Relaxed structures: I41/amd HfSiO4(101) on P21/m ZrSe3(001)

2 cells of HfSiO4(101) on 3 of ZrSe3(001), with [010] along [1-10]; the film is strained by +4.8% and +0.4% in the plane and −2.0% along its normal. The learned potential PET-MAD placed the film on the substrate, for up to three pairs of terminations. DFT then relaxed up to 6 Å on each side of the interface, with the rest of the substrate held and the rest of the film rigid, and the same atoms of each slab alone.

The interface (20 Hf, 80 O, 54 Se, 20 Si and 18 Zr atoms), relaxed in r2SCAN+rVV10:
192
Lattice="3.761 5.4177 0 -7.522 5.4177 0 0 0 61.44" pbc="T T F"
Se -2.828 2.155 6.682
Se 0.933 2.155 6.682
Se -6.58 5.232 6.658
Se -2.819 5.232 6.658
Se 0.942 5.232 6.658
Se -2.828 7.573 6.682
Zr -0.943 0.978 8.303
Zr -4.704 6.396 8.303
Zr -0.943 6.396 8.303
Se -4.701 3.69 9.29
Se -0.94 3.69 9.29
Se -4.701 9.107 9.29
Se -6.583 6.395 10.285
Se -2.822 6.395 10.285
Se 0.939 6.395 10.285
Zr -2.821 3.688 11.271
Zr 0.94 3.688 11.271
Zr -2.821 9.106 11.271
Se -0.94 2.49 12.876
Se -4.701 4.844 12.933
Se -0.94 4.844 12.933
Se 2.821 4.844 12.933
Se -4.701 7.908 12.876
Se -0.94 7.907 12.876
Se -6.582 6.474 16.113
Se -2.821 6.474 16.113
Se 0.94 6.474 16.113
Se -2.821 3.41 16.17
Se 0.94 3.41 16.17
Se -2.821 8.828 16.17
Zr -0.94 2.211 17.774
Zr -4.701 7.629 17.774
Zr -0.94 7.629 17.774
Se -4.701 4.924 18.747
Se -0.94 4.924 18.747
Se 2.821 4.924 18.747
Se -2.821 2.209 19.763
Se 0.94 2.209 19.763
Se -2.821 7.627 19.763
Zr -6.582 4.922 20.735
Zr -2.821 4.922 20.735
Zr 0.94 4.922 20.735
Se -4.701 3.724 22.34
Se -0.94 3.724 22.34
Se -4.701 9.141 22.34
Se -4.701 6.078 22.397
Se -0.94 6.078 22.397
Se 2.821 6.078 22.397
Se -2.821 2.29 25.577
Se 0.94 2.29 25.577
Se -2.821 4.644 25.634
Se 0.94 4.644 25.634
Se -2.821 7.708 25.577
Se -2.821 10.062 25.634
Zr -4.701 3.445 27.238
Zr -0.94 3.445 27.238
Zr -4.701 8.863 27.238
Se -0.933 0.749 28.209
Se -4.701 6.155 28.197
Se -0.944 6.155 28.213
Se -2.825 3.434 29.228
Se 0.946 3.445 29.225
Se -2.823 8.855 29.226
Zr -2.85 6.133 30.202
Zr -6.552 6.154 30.202
Zr 0.941 6.161 30.181
Se -0.929 4.935 31.742
Se 2.813 4.95 31.71
Se -4.705 4.936 31.785
Se -0.913 1.879 31.919
Se -4.684 7.273 31.919
Se -0.977 7.279 31.895
O 1.438 3.457 34.607
O -2.704 5.602 34.617
O -4.202 3.472 34.664
O 2.928 5.6 34.693
Hf 0.051 1.999 34.761
Hf -1.809 7.413 34.76
O -5.799 6.245 35.013
O -0.143 6.241 35.026
O -1.556 3.191 35.419
Si 2.696 4.149 35.36
Si -2.929 4.181 35.359
O -3.446 8.585 35.396
Si -5.844 6.258 36.602
Si -0.194 6.263 36.613
O 0.321 1.827 36.776
O -1.565 7.231 36.774
O 2.543 4.248 37.013
O -3.076 4.301 37.011
O -5.933 4.828 37.379
O -0.279 4.834 37.391
O -4.537 6.825 37.386
O 1.108 6.837 37.396
Hf -1.284 2.997 37.703
Hf -3.171 8.405 37.701
Hf -4.143 5.062 38.719
Hf 1.501 5.061 38.722
O -0.867 1.198 39.062
O 0.533 3.198 39.067
O -2.752 6.621 39.065
O -1.344 8.613 39.06
O -2.328 3.748 39.322
O -4.207 9.165 39.322
Si 0.467 1.751 39.819
O -5.739 6.182 39.834
O -0.097 6.182 39.834
Si -1.414 7.169 39.819
Si -2.495 3.862 40.933
O -3.809 4.853 40.918
O 1.833 4.853 40.918
Si -4.376 9.28 40.933
O 0.288 1.875 41.423
O -1.592 7.293 41.423
O -2.567 2.421 41.711
O -1.194 4.426 41.736
O -4.448 7.838 41.711
O -3.075 9.843 41.736
Hf -5.378 5.946 42.007
Hf 0.263 5.946 42.007
Hf -0.768 2.633 43.067
Hf -2.649 8.051 43.067
O -4.947 4.15 43.336
O 0.695 4.15 43.336
O -3.58 6.16 43.368
O 2.061 6.16 43.368
O -6.435 6.698 43.653
O -0.794 6.698 43.653
Si -3.651 4.717 44.142
Si 1.991 4.717 44.142
O -2.334 3.73 44.157
O -4.214 9.148 44.157
O -0.404 2.401 45.242
O -2.285 7.819 45.242
Si 0.909 1.41 45.257
Si -0.971 6.828 45.257
O -3.829 4.84 45.747
O 1.812 4.841 45.747
O -6.685 5.386 46.035
O -1.043 5.386 46.035
O -5.312 7.391 46.059
O 0.33 7.391 46.059
Hf -1.974 3.494 46.33
Hf -3.854 8.912 46.33
Hf -4.886 5.599 47.391
Hf 0.756 5.599 47.391
O -1.542 1.698 47.659
O -0.176 3.708 47.691
O -3.423 7.115 47.659
O -2.056 9.125 47.691
O -3.031 4.246 47.976
O 2.611 4.246 47.976
Si -0.246 2.265 48.466
O -6.451 6.696 48.481
O -0.81 6.696 48.481
Si -2.127 7.682 48.466
Si -3.208 4.375 49.58
Si 2.433 4.376 49.58
O -4.521 5.367 49.565
O 1.12 5.367 49.565
O -0.424 2.388 50.07
O -2.305 7.806 50.07
O -3.279 2.933 50.335
O -1.871 4.927 50.33
O -5.16 8.351 50.335
O -3.751 10.345 50.33
Hf -6.131 6.491 50.683
Hf -0.49 6.491 50.683
Hf -1.449 3.132 51.701
Hf -3.329 8.55 51.701
O -5.739 4.723 52.005
O -0.098 4.723 52.005
O -4.351 6.725 52.013
O 1.291 6.725 52.013
O 0.331 1.858 52.399
O -1.549 7.276 52.399
O -3.07 4.319 52.616
O 2.572 4.319 52.616
Si -4.441 5.299 52.79
Si 1.201 5.299 52.79
O -1.19 2.963 53.995
O -3.071 8.38 53.995
Si 0.189 1.971 54.069
Si -1.691 7.388 54.069
O -4.487 5.319 54.372
O 1.154 5.319 54.372
Hf -2.821 4.153 54.606
Hf 2.82 4.153 54.606
O -0.048 0.533 54.767
O 1.452 2.69 54.773
O -1.929 5.951 54.767
O -0.428 8.108 54.773

The strained slab of I41/amd HfSiO4(101) alone (20 Hf, 80 O and 20 Si atoms), relaxed in r2SCAN+rVV10:
120
Lattice="3.761 5.4177 0 -7.522 5.4177 0 0 0 33.6" pbc="T T F"
O -4.196 3.435 6.716
O 1.445 3.435 6.716
O -2.697 5.591 6.723
O 2.944 5.591 6.723
Hf 0.07 1.976 6.894
Hf -1.81 7.394 6.894
O -5.788 6.228 7.137
O -0.146 6.228 7.137
Si -2.938 4.157 7.434
Si 2.704 4.157 7.434
O -1.557 3.168 7.513
O -3.438 8.586 7.513
Si -5.834 6.249 8.72
Si -0.193 6.249 8.72
O 0.316 1.812 8.883
O -1.564 7.23 8.883
O -3.091 4.275 9.096
O 2.55 4.276 9.096
O -5.928 4.826 9.498
O -0.287 4.826 9.498
O -4.538 6.828 9.504
O 1.103 6.828 9.504
Hf -1.299 2.994 9.804
Hf -3.179 8.412 9.804
Hf -4.142 5.056 10.824
Hf 1.499 5.056 10.824
O -0.872 1.198 11.166
O 0.532 3.192 11.165
O -2.753 6.615 11.166
O -1.349 8.61 11.165
O -2.335 3.748 11.422
O -4.216 9.165 11.422
Si 0.463 1.748 11.922
O -5.742 6.179 11.937
O -0.101 6.179 11.937
Si -1.417 7.166 11.922
Si -2.499 3.859 13.036
O -3.813 4.85 13.021
O 1.829 4.85 13.021
Si -4.38 9.276 13.036
O 0.285 1.871 13.527
O -1.596 7.289 13.527
O -2.571 2.417 13.815
O -1.198 4.422 13.839
O -4.452 7.835 13.815
O -3.078 9.84 13.839
Hf -5.382 5.943 14.11
Hf 0.26 5.943 14.11
Hf -0.772 2.63 15.171
Hf -2.652 8.047 15.171
O -4.95 4.146 15.439
O 0.691 4.146 15.439
O -3.584 6.156 15.471
O 2.058 6.156 15.471
O -6.439 6.695 15.756
O -0.797 6.695 15.756
Si -3.654 4.713 16.246
Si 1.987 4.713 16.246
O -2.338 3.727 16.261
O -4.218 9.144 16.261
O -0.408 2.398 17.345
O -2.288 7.815 17.345
Si 0.906 1.406 17.36
Si -0.975 6.824 17.36
O -3.833 4.837 17.85
O 1.809 4.837 17.85
O -6.689 5.383 18.138
O -1.047 5.383 18.138
O -5.315 7.388 18.163
O 0.326 7.388 18.163
Hf -1.977 3.49 18.433
Hf -3.858 8.908 18.433
Hf -4.889 5.595 19.494
Hf 0.752 5.595 19.494
O -1.546 1.694 19.763
O -0.179 3.704 19.794
O -3.426 7.112 19.763
O -2.06 9.122 19.794
O -3.034 4.243 20.079
O 2.607 4.243 20.079
Si -0.25 2.261 20.569
O -6.455 6.692 20.584
O -0.814 6.692 20.584
Si -2.13 7.679 20.569
Si -3.212 4.372 21.683
Si 2.43 4.372 21.683
O -4.525 5.363 21.669
O 1.116 5.363 21.669
O -0.428 2.385 22.174
O -2.309 7.803 22.174
O -3.283 2.929 22.438
O -1.874 4.923 22.433
O -5.163 8.347 22.438
O -3.755 10.341 22.433
Hf -6.135 6.487 22.786
Hf -0.493 6.488 22.786
Hf -1.452 3.128 23.805
Hf -3.333 8.546 23.805
O -5.743 4.72 24.108
O -0.101 4.72 24.108
O -4.355 6.721 24.116
O 1.287 6.721 24.116
O 0.328 1.855 24.503
O -1.553 7.273 24.503
O -3.073 4.316 24.72
O 2.568 4.316 24.72
Si -4.444 5.295 24.893
Si 1.197 5.295 24.893
O -1.194 2.959 26.099
O -3.075 8.377 26.099
Si 0.185 1.967 26.172
Si -1.695 7.385 26.172
O -4.491 5.315 26.476
O 1.151 5.315 26.476
Hf -2.825 4.15 26.709
Hf 2.816 4.15 26.709
O -0.052 0.53 26.87
O 1.449 2.687 26.876
O -1.933 5.947 26.87
O -0.432 8.104 26.876
